Relaxed structures: R-3m PtCoO2(0001) on Fm-3m HfN(100)

15 cells of PtCoO2(0001) on 10 of HfN(100), with [5-720] along [01-2]; the film is strained by +1.4% and −2.4% in the plane and +0.4% along its normal. The learned potential PET-MAD placed the film on the substrate, for up to three pairs of terminations. DFT then relaxed up to 6 Å on each side of the interface, with the rest of the substrate held and the rest of the film rigid, and the same atoms of each slab alone.

The strained slab of R-3m PtCoO2(0001) alone (30 Co, 60 O and 30 Pt atoms), relaxed in r2SCAN+rVV10:
120
Lattice="3.192 9.5759 0 -9.5759 3.192 0 0 0 23.04" pbc="T T F"
Pt -2.11 1.799 6.604
Pt -4.876 2.012 6.603
Pt -0.62 4.14 6.603
Pt -3.386 4.352 6.603
Pt -6.153 4.565 6.603
Pt -8.919 4.778 6.603
Pt 0.869 6.48 6.604
Pt -1.897 6.693 6.604
Pt -4.663 6.906 6.603
Pt -7.43 7.119 6.603
Pt 2.359 8.821 6.603
Pt -0.407 9.034 6.603
Pt -3.174 9.247 6.603
Pt -5.94 9.46 6.604
Pt -4.451 11.8 6.603
O -2.108 1.799 8.654
O -4.875 2.011 8.654
O -0.619 4.139 8.654
O -3.385 4.352 8.654
O -6.151 4.565 8.654
O -8.918 4.778 8.654
O 0.871 6.48 8.654
O -1.895 6.693 8.655
O -4.662 6.906 8.654
O -7.428 7.118 8.654
O 2.36 8.821 8.654
O -0.406 9.033 8.654
O -3.172 9.246 8.654
O -5.938 9.459 8.654
O -4.449 11.8 8.654
Co -0.777 0.868 9.625
Co 0.712 3.209 9.625
Co -2.054 3.422 9.625
Co -4.82 3.634 9.625
Co -7.587 3.847 9.625
Co -0.564 5.762 9.625
Co -3.331 5.975 9.625
Co -6.097 6.188 9.625
Co 0.925 8.103 9.625
Co -1.841 8.316 9.625
Co -4.607 8.529 9.625
Co -7.374 8.742 9.624
Co -0.351 10.657 9.625
Co -3.118 10.869 9.625
Co -5.884 11.082 9.625
O -0.723 2.491 10.604
O -3.489 2.704 10.604
O -6.255 2.917 10.604
O -9.022 3.13 10.604
O 0.767 4.832 10.604
O -1.999 5.045 10.604
O -4.766 5.258 10.604
O -7.532 5.47 10.604
O 2.257 7.172 10.604
O -0.51 7.385 10.604
O -3.276 7.598 10.604
O -6.043 7.811 10.604
O 0.98 9.726 10.604
O -1.786 9.939 10.604
O -4.553 10.152 10.604
Pt -0.719 2.494 12.609
Pt -3.485 2.707 12.609
Pt -6.251 2.92 12.609
Pt -9.018 3.132 12.609
Pt 0.771 4.835 12.609
Pt -1.995 5.048 12.609
Pt -4.762 5.26 12.609
Pt -7.528 5.473 12.609
Pt 2.261 7.175 12.609
Pt -0.506 7.388 12.609
Pt -3.272 7.601 12.609
Pt -6.039 7.814 12.609
Pt 0.984 9.729 12.609
Pt -1.783 9.942 12.609
Pt -4.549 10.155 12.609
O -0.713 2.499 14.578
O -3.479 2.711 14.578
O -6.246 2.924 14.578
O -9.012 3.137 14.578
O 0.777 4.839 14.578
O -1.99 5.052 14.578
O -4.756 5.265 14.578
O -7.522 5.478 14.578
O 2.266 7.18 14.578
O -0.5 7.393 14.578
O -3.267 7.606 14.578
O -6.033 7.819 14.578
O 0.989 9.734 14.578
O -1.777 9.947 14.578
O -4.543 10.159 14.578
Co -2.15 1.781 15.583
Co -4.917 1.993 15.583
Co -0.661 4.121 15.583
Co -3.427 4.334 15.583
Co -6.193 4.547 15.583
Co -8.96 4.76 15.583
Co 0.829 6.462 15.583
Co -1.937 6.675 15.583
Co -4.704 6.888 15.583
Co -7.47 7.101 15.583
Co 2.319 8.803 15.583
Co -0.448 9.016 15.583
Co -3.214 9.229 15.583
Co -5.981 9.441 15.583
Co -4.491 11.782 15.583
O -0.813 0.853 16.461
O 0.677 3.194 16.461
O -2.09 3.407 16.461
O -4.856 3.62 16.461
O -7.622 3.833 16.461
O -0.6 5.748 16.461
O -3.366 5.961 16.461
O -6.133 6.173 16.461
O 0.89 8.089 16.461
O -1.877 8.301 16.461
O -4.643 8.514 16.461
O -7.41 8.727 16.461
O -0.387 10.642 16.461
O -3.154 10.855 16.461
O -5.92 11.068 16.461

The interface (30 Co, 60 Hf, 60 N, 60 O and 30 Pt atoms), relaxed in r2SCAN+rVV10:
240
Lattice="3.192 9.5759 0 -9.5759 3.192 0 0 0 38.4" pbc="T T F"
N -9.569 3.192 7.41
N -6.377 3.192 7.41
N -3.185 3.192 7.41
N 0.007 3.192 7.41
N -6.377 6.384 7.41
N -3.185 6.384 7.41
N 0.007 6.384 7.41
N -6.377 9.576 7.41
N -3.185 9.576 7.41
N 0.007 9.576 7.41
Hf -4.783 1.596 7.611
Hf -1.591 1.596 7.611
Hf -7.975 4.788 7.611
Hf -4.783 4.788 7.611
Hf -1.591 4.788 7.611
Hf -7.975 7.98 7.611
Hf -4.783 7.98 7.611
Hf -1.591 7.98 7.611
Hf 1.601 7.98 7.611
Hf -4.783 11.172 7.611
N -4.784 1.595 9.749
N -1.592 1.595 9.749
N -7.976 4.787 9.749
N -4.784 4.787 9.749
N -1.592 4.787 9.749
N -7.976 7.979 9.749
N -4.784 7.979 9.749
N -1.592 7.979 9.749
N 1.6 7.979 9.749
N -4.784 11.171 9.749
Hf -9.574 3.191 9.771
Hf -6.382 3.191 9.771
Hf -3.19 3.191 9.771
Hf 0.002 3.191 9.771
Hf -6.382 6.383 9.771
Hf -3.19 6.383 9.771
Hf 0.002 6.383 9.771
Hf -6.382 9.575 9.771
Hf -3.19 9.575 9.771
Hf 0.002 9.575 9.771
N 0 0 12.022
Hf -4.788 1.596 12.022
Hf -1.596 1.596 12.022
N -6.384 3.192 12.022
N -3.192 3.192 12.022
N 0 3.192 12.022
Hf -7.98 4.788 12.022
Hf -4.788 4.788 12.022
Hf -1.596 4.788 12.022
Hf 1.596 4.788 12.022
N -6.384 6.384 12.022
N -3.192 6.384 12.022
N 0 6.384 12.022
Hf -4.788 7.98 12.022
Hf -1.596 7.98 12.022
Hf 1.596 7.98 12.022
N -6.384 9.576 12.022
N -3.192 9.576 12.022
N 0 9.576 12.022
Hf -4.788 11.172 12.022
N -1.593 1.589 14.228
N -7.981 4.779 14.222
N -4.789 4.784 14.212
N -1.593 4.789 14.213
N -7.977 7.985 14.222
N -4.789 7.982 14.228
N -1.593 7.981 14.234
N 1.599 7.979 14.245
N -4.79 11.169 14.244
N -1.596 11.166 14.233
Hf -6.384 3.18 14.322
Hf -3.197 3.188 14.335
Hf -0.002 3.193 14.324
Hf -6.379 6.379 14.324
Hf -3.184 6.383 14.334
Hf 0.002 6.391 14.319
Hf -6.381 9.582 14.313
Hf -3.189 9.577 14.329
Hf -0.001 9.572 14.328
Hf -6.383 12.757 14.31
Hf -1.61 1.558 16.519
Hf -7.991 4.749 16.503
Hf -4.795 4.765 16.491
Hf -1.579 4.8 16.492
Hf -7.964 8.006 16.502
Hf -4.769 8.006 16.519
Hf -1.564 7.992 16.54
Hf -1.624 11.152 16.535
N -3.19 3.182 16.637
N 0.003 3.183 16.591
N -6.381 6.381 16.593
N -3.185 6.384 16.64
Hf 1.612 7.983 16.567
N 3.188 9.571 16.644
Hf -4.806 11.166 16.564
N -6.392 3.181 16.663
N 0.016 6.386 16.659
N -6.378 9.572 16.657
N -3.191 9.571 16.692
N -0.001 9.575 16.689
N -1.613 1.612 18.68
N -7.988 4.8 18.657
N -4.792 4.784 18.66
N -1.575 4.783 18.66
N -7.962 7.951 18.654
N -4.761 7.951 18.674
N -1.535 7.958 18.7
N 1.628 7.977 18.712
N -4.828 11.162 18.716
N -1.652 11.184 18.701
Hf 0.006 3.196 18.819
Hf -6.38 6.36 18.822
Hf -3.183 3.203 18.895
Hf -3.188 6.364 18.899
Hf -6.386 3.173 19.129
Hf 0.024 6.387 19.143
Hf -6.396 9.57 19.226
Hf -3.198 9.57 19.156
Hf 0.002 9.581 19.168
Hf -9.564 3.198 19.271
O 0.189 3.293 20.908
O -2.604 3.484 20.916
O -5.389 3.657 20.947
O 1.65 5.865 20.87
O -1.052 5.971 20.938
O -3.814 6.13 20.917
O -6.601 6.296 20.907
O -6.405 11.18 20.939
O -1.195 0.816 21.005
O -8.109 3.806 20.952
O 0.318 8.244 20.95
O -2.474 8.522 20.984
O -5.221 8.795 20.957
O -0.751 10.632 20.995
O -3.552 10.91 20.95
Co -2.518 5.153 21.94
Co -5.282 5.351 21.934
Co -8.044 5.545 21.936
Co -1.223 2.56 21.951
Co -3.987 2.77 21.977
Co -6.753 2.977 22.042
Co 0.243 4.955 21.953
Co 1.71 7.332 22.005
Co -1.075 7.533 21.998
Co -3.845 7.739 21.981
Co -6.599 7.945 21.963
Co -2.281 10.05 22.042
Co -5.071 10.292 22.026
Co -9.505 3.192 22.1
Co 0.498 9.805 22.073
O 0.12 1.664 22.948
O -1.182 4.211 22.903
O -3.946 4.423 22.906
O -6.708 4.636 22.924
O 0.275 6.584 22.942
O -2.504 6.78 22.932
O -5.268 6.981 22.917
O -8.011 7.184 22.906
O -2.634 1.878 22.957
O -5.394 2.092 22.98
O 1.813 8.89 23.021
O -0.976 9.118 22.994
O -3.762 9.347 22.971
O -6.541 9.569 22.95
O -4.972 11.865 23.015
Pt 0.112 1.67 24.949
Pt -1.177 4.224 24.928
Pt -3.941 4.435 24.931
Pt -6.705 4.646 24.939
Pt 0.292 6.569 24.945
Pt -2.48 6.778 24.94
Pt -5.243 6.988 24.933
Pt -7.997 7.199 24.93
Pt -2.65 1.885 24.954
Pt -5.412 2.096 24.965
Pt 1.808 8.898 24.983
Pt -0.971 9.114 24.97
Pt -3.746 9.332 24.959
Pt -6.518 9.55 24.95
Pt -4.988 11.875 24.981
O 0.101 1.671 26.938
O -2.665 1.884 26.938
O -5.431 2.097 26.938
O -1.175 4.225 26.938
O -3.942 4.438 26.938
O -6.708 4.651 26.938
O 0.314 6.566 26.938
O -2.452 6.778 26.938
O -5.218 6.991 26.938
O -7.985 7.204 26.938
O 1.804 8.906 26.938
O -0.963 9.119 26.938
O -3.729 9.332 26.938
O -6.495 9.545 26.938
O -5.006 11.886 26.938
Co -1.335 0.953 27.908
Co 0.155 3.294 27.908
Co -2.611 3.507 27.908
Co -5.378 3.72 27.908
Co -8.144 3.933 27.908
Co 1.645 5.635 27.908
Co -1.122 5.848 27.908
Co -3.888 6.061 27.908
Co -6.655 6.273 27.908
Co 0.368 8.188 27.908
Co -2.399 8.401 27.908
Co -5.165 8.614 27.908
Co -0.909 10.742 27.908
Co -3.675 10.955 27.908
Co -6.442 11.168 27.908
O -0.003 0.023 28.85
O -1.28 2.577 28.85
O -4.046 2.789 28.85
O -6.812 3.002 28.85
O 0.21 4.917 28.85
O -2.556 5.13 28.85
O -5.323 5.343 28.85
O -8.089 5.556 28.85
O 1.7 7.258 28.85
O -1.067 7.471 28.85
O -3.833 7.684 28.85
O -6.6 7.896 28.85
O 0.423 9.812 28.85
O -2.344 10.024 28.85
O -5.11 10.237 28.85
Pt 0.003 0.047 30.965
Pt -1.273 2.601 30.965
Pt -4.04 2.814 30.965
Pt -6.806 3.027 30.965
Pt 0.216 4.942 30.965
Pt -2.55 5.155 30.965
Pt -5.317 5.367 30.965
Pt -8.083 5.58 30.965
Pt 1.706 7.283 30.965
Pt -1.061 7.495 30.965
Pt -3.827 7.708 30.965
Pt -6.593 7.921 30.965
Pt 0.429 9.836 30.965
Pt -2.337 10.049 30.965
Pt -5.104 10.262 30.965

The strained slab of R-3m PtCoO2(0001) alone (30 Co, 60 O and 30 Pt atoms), relaxed in r2SCAN+rVV10:
120
Lattice="3.192 9.5759 0 -9.5759 3.192 0 0 0 23.04" pbc="T T F"
O -1.29 0.96 6.55
O 0.2 3.301 6.55
O -2.567 3.514 6.55
O -5.333 3.726 6.55
O -8.099 3.939 6.55
O 1.689 5.641 6.55
O -1.077 5.854 6.55
O -3.844 6.067 6.55
O -6.61 6.28 6.55
O 0.412 8.195 6.55
O -2.354 8.408 6.55
O -5.12 8.62 6.55
O -0.864 10.748 6.55
O -3.631 10.961 6.55
O -6.397 11.174 6.55
Co -1.23 2.586 7.439
Co -3.997 2.798 7.44
Co -6.763 3.011 7.44
Co -9.53 3.224 7.44
Co 0.259 4.926 7.44
Co -2.507 5.139 7.44
Co -5.274 5.352 7.44
Co -8.04 5.565 7.44
Co 1.749 7.267 7.44
Co -1.018 7.48 7.44
Co -3.784 7.692 7.44
Co -6.55 7.905 7.44
Co 0.472 9.821 7.44
Co -2.294 10.033 7.439
Co -5.061 10.246 7.44
O 0.098 1.654 8.451
O -2.668 1.867 8.451
O -5.434 2.079 8.451
O -1.178 4.208 8.451
O -3.945 4.42 8.451
O -6.711 4.633 8.451
O 0.311 6.548 8.451
O -2.455 6.761 8.451
O -5.222 6.974 8.451
O -7.988 7.187 8.451
O 1.801 8.889 8.451
O -0.966 9.102 8.451
O -3.732 9.315 8.451
O -6.498 9.527 8.451
O -5.009 11.868 8.451
Pt 0.102 1.654 10.431
Pt -2.664 1.867 10.431
Pt -5.431 2.08 10.431
Pt -1.175 4.208 10.431
Pt -3.941 4.421 10.431
Pt -6.707 4.634 10.431
Pt 0.315 6.549 10.431
Pt -2.451 6.762 10.431
Pt -5.218 6.974 10.431
Pt -7.984 7.187 10.431
Pt 1.805 8.89 10.431
Pt -0.962 9.102 10.431
Pt -3.728 9.315 10.431
Pt -6.495 9.528 10.431
Pt -5.005 11.869 10.431
O 0.103 1.654 12.435
O -2.664 1.867 12.435
O -5.43 2.08 12.435
O -1.174 4.208 12.435
O -3.941 4.421 12.435
O -6.707 4.634 12.435
O 0.315 6.549 12.435
O -2.451 6.761 12.435
O -5.217 6.974 12.435
O -7.984 7.187 12.435
O 1.805 8.889 12.435
O -0.961 9.102 12.435
O -3.728 9.315 12.435
O -6.494 9.528 12.435
O -5.004 11.869 12.435
Co -1.333 0.936 13.405
Co 0.156 3.277 13.405
Co -2.61 3.49 13.405
Co -5.377 3.703 13.405
Co -8.143 3.916 13.405
Co 1.646 5.618 13.405
Co -1.121 5.831 13.405
Co -3.887 6.044 13.405
Co -6.653 6.256 13.405
Co 0.369 8.172 13.405
Co -2.397 8.384 13.405
Co -5.164 8.597 13.405
Co -0.908 10.725 13.405
Co -3.674 10.938 13.405
Co -6.441 11.151 13.405
O -0.002 0.006 14.347
O -1.278 2.56 14.347
O -4.045 2.772 14.347
O -6.811 2.985 14.347
O 0.211 4.901 14.347
O -2.555 5.113 14.347
O -5.322 5.326 14.347
O -8.088 5.539 14.347
O 1.701 7.241 14.347
O -1.066 7.454 14.347
O -3.832 7.667 14.347
O -6.598 7.88 14.347
O 0.424 9.795 14.347
O -2.342 10.008 14.347
O -5.109 10.22 14.347
Pt 0.005 0.031 16.462
Pt -1.272 2.584 16.462
Pt -4.038 2.797 16.462
Pt -6.805 3.01 16.462
Pt 0.217 4.925 16.462
Pt -2.549 5.138 16.462
Pt -5.315 5.351 16.462
Pt -8.082 5.563 16.462
Pt 1.707 7.266 16.462
Pt -1.059 7.478 16.462
Pt -3.826 7.691 16.462
Pt -6.592 7.904 16.462
Pt 0.43 9.819 16.462
Pt -2.336 10.032 16.462
Pt -5.103 10.245 16.462
